Cu2HgGa2S5 (Cm)

This crystal was modelled from Cu2HgIn2S5 (Cm; itself a constructed crystal) by replacing In by Ga.

Method
Structure relaxed by r2SCAN in the program VASP. Also run on that structure: the hybrid HSE06 (VASP). Relaxed separately: PBEsol (GPAW).

Computing times, on virtual CPUs of a shared Intel Xeon server
Method | k-points | One run
r2SCAN (VASP) | 7×5×7 | not given
r2SCAN (GPAW) | 7×5×7 | 11 min on 8 CPUs
PBEsol (GPAW) | 7×5×7 | 4 min on 8 CPUs
HSE06 (VASP) | 4×3×4 | not given
One run is the wall time to compute the 10-atom cell from scratch, at fixed geometry with those k-points, plus any analysis of its bands, orbitals and charges, which differs between methods.

Spin-orbit coupling is left out of the properties listed below, though the crystal holds Hg. The formation energy's elemental references include the S8 molecule.

Properties
Property | r2SCAN | HSE06 | PBEsol
Band gap (eV) | 0.33 | 1.18 | 0.00
Formation energy (eV/atom) | −0.593 | n/a | −0.516
Volume per atom (Å³) | 19.92 | n/a | 19.83
Harmonic-mean electron mass (m_e) | 0.120 | n/a | n/a
Harmonic-mean hole mass (m_e) | 0.35 | n/a | n/a

In r2SCAN the gap is direct; the valence edge is mainly Cu d and S p.

Stability
At 0 K, the machine-learned potential MACE-MPA-0 finds no imaginary vibration in a supercell of 80 atoms.

Structure
data_Cu2HgGa2S5
_symmetry_space_group_name_H-M 'Cm'
_symmetry_Int_Tables_number 8
_cell_length_a 19.906
_cell_length_b 3.785
_cell_length_c 5.489
_cell_angle_alpha 90
_cell_angle_beta 105.59
_cell_angle_gamma 90
loop_
_atom_site_label
_atom_site_fract_x
_atom_site_fract_y
_atom_site_fract_z
S1 0.0949 0 0.3624
S2 0.2853 0 0.5509
S3 0.5068 0 0.7869
S4 0.6944 0 0.963
S5 0.8944 0 0.0968
Cu1 0.002 0 0.0081
Cu2 0.1904 0 0.1996
Ga1 0.5978 0 0.6133
Ga2 0.7899 0 0.8054
Hg1 0.4032 0 0.4184

Ga has 4 S at 2.26 to 2.34 Å; Cu has 4 S at 2.26 to 2.32 Å; Hg has 4 S at 2.47 to 2.64 Å.